Relaxed structures: I-42d AgAlSe2(101) on P4/nmm LaOF(100)

2 cells of AgAlSe2(101) on 3 of LaOF(100), with [010] along [001]; the film is strained by −1.9% and −3.0% in the plane and +2.7% along its normal. The learned potential PET-MAD placed the film on the substrate, for up to three pairs of terminations. DFT then relaxed up to 6 Å on each side of the interface, with the rest of the substrate held and the rest of the film rigid, and the same atoms of each slab alone.

The interface (16 Ag, 16 Al, 27 F, 27 La, 27 O and 32 Se atoms), relaxed in r2SCAN+rVV10:
145
Lattice="0 5.7971 0 -12.1761 0 0 0 0 51.84" pbc="T T F"
O -12.172 0.122 6.632
O -8.114 0.122 6.632
O -4.055 0.122 6.632
La -10.148 1.296 6.721
La -6.089 1.296 6.721
La -2.03 1.296 6.721
F -12.17 2.889 6.704
F -8.111 2.889 6.704
F -4.052 2.889 6.704
O -10.148 0.053 8.63
O -6.09 0.053 8.63
O -2.031 0.053 8.63
La -8.118 4.572 8.561
La -4.059 4.572 8.561
La -0.001 4.572 8.561
F -10.146 2.913 8.652
F -6.088 2.913 8.652
F -2.029 2.913 8.652
La -10.148 1.248 10.717
La -6.09 1.248 10.717
La -2.031 1.248 10.717
F -8.117 2.899 10.684
F -4.058 2.899 10.684
F 0 2.899 10.684
O -8.118 5.788 10.678
O -4.059 5.788 10.678
O 0 5.788 10.678
O -10.147 0 12.72
O -6.088 0 12.72
O -2.029 0 12.72
F -10.147 2.899 12.72
F -6.088 2.899 12.72
F -2.029 2.899 12.72
La -8.117 4.543 12.72
La -4.059 4.543 12.72
La 0 4.543 12.72
O -8.117 0 14.749
O -4.059 0 14.749
O 0 0 14.749
La -10.147 1.254 14.749
La -6.088 1.254 14.749
La -2.029 1.254 14.749
F -8.117 2.899 14.749
F -4.059 2.899 14.749
F 0 2.899 14.749
O -10.147 0 16.779
O -6.088 0 16.779
O -2.029 0 16.779
F -10.147 2.899 16.779
F -6.088 2.899 16.779
F -2.029 2.899 16.779
La -8.117 4.543 16.779
La -4.059 4.543 16.779
La 0 4.543 16.779
O -8.082 0.017 18.812
O -0.043 0.009 18.823
La -10.153 1.266 18.79
La -6.079 1.258 18.801
La -2.033 1.255 18.81
F -8.117 2.892 18.762
F -0.007 2.896 18.784
O -4.052 5.771 18.807
F -4.053 2.915 18.86
O -10.161 0.007 20.794
F -10.139 2.904 20.775
F -6.146 2.92 20.783
F -1.978 2.905 20.827
O -5.95 0.059 20.921
La -4.06 4.517 20.862
La -8.112 4.559 20.866
La -0.01 4.565 20.907
O -2.153 0.049 20.951
F -4.099 2.728 22.515
O -8.098 0.163 22.641
O -12.171 0.169 22.735
La -10.142 1.283 22.724
F -12.098 2.865 22.695
F -8.154 2.905 22.705
La -6.213 1.371 22.806
La -1.903 1.355 22.843
O -4.137 0.144 23.517
Se -2.014 3.931 24.967
Al -4.01 5.197 25.071
Se -8.352 1.185 25.453
Se -6.007 3.972 25.707
Se -12.048 1.161 26.036
Al -10.031 2.111 26.708
Al -1.78 2.447 26.761
Al -7.609 5.26 26.879
Se -3.605 0.929 26.99
Se -9.664 4.198 27.611
Ag -5.325 2.752 27.933
Ag -12.004 5.48 28.169
Se -7.08 0.775 28.824
Se -1.413 3.57 28.84
Ag -3.242 5.527 29.272
Ag -9.134 2.34 29.377
Se -11.13 0.9 30.349
Se -5.042 3.799 30.349
Al -0.756 2.371 30.785
Al -6.845 5.269 30.785
Se -2.622 1.082 31.482
Se -8.71 3.981 31.482
Al -4.491 2.372 32.171
Al -10.579 5.27 32.171
Se -6.296 0.905 32.604
Se -0.208 3.804 32.604
Ag -8.241 2.409 33.534
Ag -2.153 5.308 33.534
Se -10.133 0.697 34.17
Se -4.045 3.596 34.17
Ag -12.017 2.421 34.803
Ag -5.929 5.32 34.803
Se -1.778 0.9 35.728
Se -7.866 3.799 35.728
Al -3.58 2.371 36.164
Al -9.668 5.269 36.164
Se -5.446 1.082 36.861
Se -11.534 3.981 36.861
Al -7.315 2.372 37.55
Al -1.227 5.27 37.55
Se -9.12 0.905 37.983
Se -3.033 3.804 37.983
Ag -11.065 2.409 38.913
Ag -4.977 5.308 38.913
Se -0.781 0.697 39.549
Se -6.869 3.596 39.549
Ag -2.665 2.421 40.182
Ag -8.753 5.32 40.182
Se -4.6 0.897 41.115
Se -10.688 3.795 41.115
Al -6.412 2.361 41.535
Al -0.323 5.26 41.535
Se -8.314 1.098 42.231
Se -2.226 3.997 42.231
Al -10.137 2.441 43.034
Al -4.049 5.339 43.034
Se -12.1 1.043 43.281
Se -6.012 3.942 43.281
Ag -2.296 2.057 43.939
Ag -8.384 4.955 43.939
Ag -5.063 2.082 44.606
Ag -11.151 4.98 44.606
Se -3.565 0.237 45.235
Se -9.653 3.136 45.235

The strained slab of I-42d AgAlSe2(101) alone (16 Ag, 16 Al and 32 Se atoms), relaxed in r2SCAN+rVV10:
64
Lattice="0 5.7971 0 -12.1761 0 0 0 0 33.6" pbc="T T F"
Se -8.293 0.992 6.699
Se -2.205 3.89 6.698
Se -12.11 1.009 7.499
Se -6.023 3.908 7.498
Al -10.025 1.998 7.804
Al -3.937 4.896 7.803
Al -1.652 2.379 8.405
Al -7.74 5.278 8.406
Se -3.587 1.051 9.023
Se -9.676 3.951 9.023
Ag -5.62 2.655 9.738
Ag -11.711 5.553 9.739
Se -7.273 0.683 10.439
Se -1.186 3.581 10.439
Ag -9.174 2.396 11.061
Ag -3.086 5.294 11.062
Se -11.157 0.909 12.018
Se -5.069 3.807 12.018
Al -0.784 2.379 12.453
Al -6.872 5.277 12.453
Se -2.65 1.09 13.15
Se -8.738 3.989 13.15
Al -4.518 2.38 13.839
Al -10.606 5.278 13.839
Se -6.324 0.913 14.272
Se -0.236 3.812 14.272
Ag -8.269 2.417 15.202
Ag -2.181 5.316 15.202
Se -10.161 0.705 15.838
Se -4.073 3.604 15.838
Ag -12.045 2.429 16.471
Ag -5.957 5.328 16.471
Se -1.805 0.909 17.397
Se -7.893 3.807 17.397
Al -3.608 2.379 17.832
Al -9.696 5.277 17.832
Se -5.473 1.09 18.529
Se -11.562 3.989 18.529
Al -7.342 2.38 19.218
Al -1.254 5.278 19.218
Se -9.148 0.913 19.652
Se -3.06 3.812 19.652
Ag -11.093 2.417 20.581
Ag -5.005 5.316 20.581
Se -0.809 0.705 21.217
Se -6.897 3.604 21.217
Ag -2.693 2.429 21.851
Ag -8.781 5.328 21.851
Se -4.628 0.905 22.783
Se -10.716 3.804 22.783
Al -6.439 2.369 23.203
Al -0.351 5.268 23.203
Se -8.342 1.106 23.9
Se -2.254 4.005 23.9
Al -10.165 2.449 24.703
Al -4.077 5.348 24.703
Se -12.127 1.051 24.949
Se -6.039 3.95 24.949
Ag -2.324 2.065 25.607
Ag -8.412 4.964 25.607
Ag -5.09 2.09 26.274
Ag -11.178 4.988 26.274
Se -3.593 0.245 26.903
Se -9.681 3.144 26.903

The interface (16 Ag, 16 Al, 27 F, 27 La, 27 O and 32 Se atoms), relaxed in r2SCAN+rVV10:
145
Lattice="0 5.7971 0 -12.1761 0 0 0 0 51.84" pbc="T T F"
O -12.172 0.122 6.674
O -8.114 0.122 6.674
O -4.055 0.122 6.674
F -12.17 2.889 6.746
F -8.111 2.889 6.746
F -4.052 2.889 6.746
La -10.148 1.296 6.763
La -6.089 1.296 6.763
La -2.03 1.296 6.763
La -8.118 4.572 8.603
La -4.059 4.572 8.603
La -0.001 4.572 8.603
O -10.148 0.053 8.672
O -6.09 0.053 8.672
O -2.031 0.053 8.672
F -10.146 2.913 8.694
F -6.088 2.913 8.694
F -2.029 2.913 8.694
F -8.117 2.899 10.726
F -4.058 2.899 10.726
F 0 2.899 10.726
O -8.118 5.788 10.72
O -4.059 5.788 10.72
O 0 5.788 10.72
La -10.148 1.248 10.76
La -6.09 1.248 10.76
La -2.031 1.248 10.76
O -10.147 0 12.762
O -6.088 0 12.762
O -2.029 0 12.762
F -10.147 2.899 12.762
F -6.088 2.899 12.762
F -2.029 2.899 12.762
La -8.117 4.543 12.762
La -4.059 4.543 12.762
La 0 4.543 12.762
O -8.117 0 14.791
O -4.059 0 14.791
O 0 0 14.791
La -10.147 1.254 14.791
La -6.088 1.254 14.791
La -2.029 1.254 14.791
F -8.117 2.899 14.791
F -4.059 2.899 14.791
F 0 2.899 14.791
O -10.147 0 16.821
O -6.088 0 16.821
O -2.029 0 16.821
F -10.147 2.899 16.821
F -6.088 2.899 16.821
F -2.029 2.899 16.821
La -8.117 4.543 16.821
La -4.059 4.543 16.821
La 0 4.543 16.821
O -0.006 0.015 18.831
La -10.133 1.266 18.831
La -2.048 1.257 18.828
F -8.092 2.897 18.835
F -0.006 2.897 18.831
La -6.085 1.256 18.856
F -4.083 2.898 18.858
O -8.104 5.794 18.876
O -4.068 5.781 18.874
F -10.091 2.91 20.807
F -2.093 2.901 20.821
O -10.177 0.029 20.884
O -2.033 0.016 20.891
F -6.096 2.908 20.915
La -0.001 4.526 20.853
O -6.052 0.053 20.973
La -4.064 4.537 20.978
La -8.116 4.558 20.969
F -12.166 2.658 22.413
O -8.16 0.16 22.842
La -10.14 1.261 22.801
La -2.029 1.278 22.792
F -8.183 2.84 22.765
F -4.038 2.81 22.795
La -6.146 1.293 22.888
O -12.17 5.689 22.927
O -3.982 0.067 23.01
Ag -0.062 4.457 24.682
Se -6.53 4.47 25.095
Ag -4.05 5.357 25.197
Se -0.274 1.96 25.358
Ag -8.031 0.318 26.318
Ag -2.224 3.379 26.297
Se -4.359 1.955 26.72
Se -10.421 5.043 26.792
Al -6.077 3.587 27.186
Al -12.104 0.829 27.373
Se -1.878 5.314 27.931
Se -7.972 2.312 27.955
Al -9.851 3.619 28.627
Al -3.812 0.693 28.663
Se -5.556 4.956 29.087
Se -11.661 2.212 29.222
Ag -7.505 0.728 30.001
Ag -1.526 3.724 29.975
Se -3.31 1.905 30.657
Se -9.398 4.803 30.657
Ag -11.282 0.73 31.291
Ag -5.194 3.629 31.291
Se -7.131 2.108 32.216
Se -1.042 5.006 32.216
Al -2.845 0.68 32.652
Al -8.933 3.578 32.652
Se -10.799 2.29 33.349
Se -4.711 5.188 33.349
Al -6.579 0.681 34.038
Al -0.491 3.579 34.038
Se -2.297 2.112 34.471
Se -8.385 5.011 34.471
Ag -10.33 0.718 35.401
Ag -4.242 3.617 35.401
Se -6.134 1.905 36.036
Se -0.046 4.803 36.036
Ag -1.93 0.73 36.67
Ag -8.018 3.629 36.67
Se -9.955 2.108 37.595
Se -3.867 5.006 37.595
Al -5.669 0.68 38.031
Al -11.757 3.578 38.031
Se -1.447 2.29 38.728
Se -7.535 5.188 38.728
Al -9.403 0.681 39.417
Al -3.315 3.579 39.417
Se -5.121 2.112 39.85
Se -11.209 5.011 39.85
Ag -1.009 0.685 40.807
Ag -7.097 3.584 40.807
Se -9.003 1.888 41.423
Se -2.915 4.786 41.423
Ag -4.59 0.931 42.115
Ag -10.678 3.83 42.115
Se -0.529 2.251 42.845
Se -6.617 5.15 42.845
Al -8.55 0.686 43.471
Al -2.462 3.585 43.471
Al -0.176 0.295 44.058
Al -6.264 3.194 44.058
Se -4.18 2.199 44.355
Se -10.268 5.098 44.355
Se -8 2.204 45.172
Se -1.912 5.102 45.172

The strained slab of I-42d AgAlSe2(101) alone (16 Ag, 16 Al and 32 Se atoms), relaxed in r2SCAN+rVV10:
64
Lattice="0 5.7971 0 -12.1761 0 0 0 0 33.6" pbc="T T F"
Se -0.535 1.442 6.699
Se -6.622 4.341 6.699
Ag -5.115 0.384 7.315
Ag -11.205 3.283 7.316
Ag -7.875 0.365 8.007
Ag -1.787 3.264 8.007
Se -4.163 2.244 8.645
Se -10.252 5.142 8.645
Al -0.04 0.742 8.895
Al -6.127 3.64 8.895
Se -7.942 2.303 9.719
Se -1.855 5.2 9.719
Al -3.761 0.672 10.397
Al -9.849 3.571 10.397
Se -11.658 2.103 10.808
Se -5.57 5.001 10.808
Ag -7.495 0.717 11.769
Ag -1.407 3.615 11.77
Se -3.321 1.91 12.386
Se -9.409 4.809 12.386
Ag -11.293 0.735 13.02
Ag -5.205 3.634 13.02
Se -7.142 2.113 13.945
Se -1.054 5.012 13.945
Al -2.856 0.685 14.381
Al -8.944 3.583 14.381
Se -10.81 2.295 15.078
Se -4.722 5.193 15.078
Al -6.59 0.686 15.767
Al -0.502 3.584 15.767
Se -2.308 2.118 16.2
Se -8.396 5.016 16.2
Ag -10.341 0.723 17.13
Ag -4.253 3.622 17.13
Se -6.145 1.91 17.765
Se -0.057 4.809 17.765
Ag -1.941 0.735 18.399
Ag -8.029 3.634 18.399
Se -9.966 2.113 19.324
Se -3.878 5.012 19.324
Al -5.68 0.685 19.76
Al -11.768 3.583 19.76
Se -1.458 2.295 20.457
Se -7.546 5.193 20.457
Al -9.414 0.686 21.146
Al -3.326 3.584 21.146
Se -5.132 2.118 21.579
Se -11.22 5.016 21.579
Ag -1.02 0.691 22.536
Ag -7.108 3.589 22.536
Se -9.014 1.893 23.152
Se -2.926 4.792 23.152
Ag -4.601 0.937 23.843
Ag -10.689 3.835 23.843
Se -0.54 2.256 24.574
Se -6.628 5.155 24.574
Al -8.561 0.692 25.2
Al -2.473 3.59 25.2
Al -0.187 0.301 25.787
Al -6.275 3.199 25.787
Se -4.191 2.204 26.084
Se -10.279 5.103 26.084
Se -8.011 2.209 26.901
Se -1.923 5.107 26.901
